Relaxed point defects in AcSeCdAs (Pmmn)

Each is one defect in a periodic cell, named by the atoms that it adds and removes. Nearby atoms may have rearranged, and its site needn't be the most stable one. Unless it was free, the lattice is the bulk crystal's, which may come from another functional.

One Se vacancy (Ac16As16Cd16Se15), relaxed in r2SCAN+rVV10:
63
Lattice="8.556 9.177 0 8.556 -9.177 0 -25.668 0 -11.6748" pbc="T T T"
Se -18.166 -1.132 -10.456
Se -13.919 -1.132 -10.456
Se -18.166 3.426 -10.456
Se -13.919 3.426 -10.456
Se -13.9 -5.736 -10.431
Se -9.629 -1.147 -10.431
Se -9.629 3.441 -10.431
Se -13.9 8.03 -10.431
Ac -16.042 -3.442 -9.761
Ac -20.314 1.147 -9.762
Ac -16.042 1.147 -9.766
Ac -11.771 1.147 -9.762
Ac -7.486 1.147 -9.751
Ac -16.042 5.737 -9.761
Ac -11.764 -3.441 -9.746
Ac -11.764 5.736 -9.746
As -9.611 -3.432 -7.42
As -5.362 -3.432 -7.42
As -13.915 1.147 -7.44
As -9.637 1.147 -7.427
As -5.336 1.147 -7.427
As -1.058 1.147 -7.44
As -9.611 5.726 -7.42
As -5.362 5.726 -7.42
Cd -5.36 -5.734 -6.027
Cd -9.627 -1.14 -5.999
Cd -5.346 -1.14 -5.999
Cd -1.057 -1.149 -6.027
Cd -9.627 3.434 -5.999
Cd -5.346 3.434 -5.999
Cd -1.057 3.443 -6.027
Cd -5.36 8.028 -6.027
Cd -3.208 -3.441 -5.662
Cd -7.486 1.147 -5.701
Cd -3.208 5.736 -5.662
Cd -3.224 -8.03 -5.645
Cd 1.069 -3.47 -5.601
Cd -7.486 -3.413 -5.601
Cd -3.193 1.147 -5.645
Cd 1.069 1.147 -5.646
As 1.069 -5.803 -4.192
As -3.217 -5.73 -4.239
As -3.2 -1.153 -4.239
As 1.069 -1.151 -4.235
As 5.339 -1.153 -4.239
As -7.486 -1.079 -4.192
As -3.2 3.447 -4.239
As 1.069 3.445 -4.235
Ac 3.23 -5.705 -1.927
Ac 7.49 -5.744 -1.907
Ac 7.465 -1.178 -1.927
Ac -1.066 -1.139 -1.907
Ac 3.205 -1.139 -1.907
Ac 3.205 3.433 -1.907
Ac 7.465 3.472 -1.927
Ac 3.23 7.999 -1.927
Se 5.331 -8.03 -1.241
Se 1.069 -3.436 -1.239
Se 5.347 -3.441 -1.218
Se 9.625 -3.447 -1.239
Se 1.069 1.147 -1.227
Se 5.364 1.147 -1.241
Se 5.347 5.736 -1.218
